Relaxed structures: P4/mmm CoPt(101) on P63mc BeO(10-10)

1 cell of CoPt(101) on 1 of BeO(10-10), with [010] along [1-210]; the film is strained by +0.6% and −4.5% in the plane and +2.1% along its normal. The learned potential PET-MAD placed the film on the substrate, for up to three pairs of terminations. DFT then relaxed up to 6 Å on each side of the interface, with the rest of the substrate held and the rest of the film rigid, and the same atoms of each slab alone.

The strained slab of P4/mmm CoPt(101) alone (6 Co and 6 Pt atoms), relaxed in r2SCAN+rVV10:
12
Lattice="2.6887 0 0 0 4.3662 0 0 0 25.6" pbc="T T F"
Pt 0.014 2.767 7.294
Co 1.36 0.549 7.381
Pt 2.682 1.236 9.525
Co 1.337 3.409 9.471
Co 1.337 1.915 11.708
Pt 2.683 4.097 11.703
Co 1.344 0.416 13.907
Pt 2.688 2.599 13.907
Pt 2.688 1.108 16.122
Co 1.344 3.291 16.122
Co 1.344 1.801 18.337
Pt 2.688 3.984 18.337
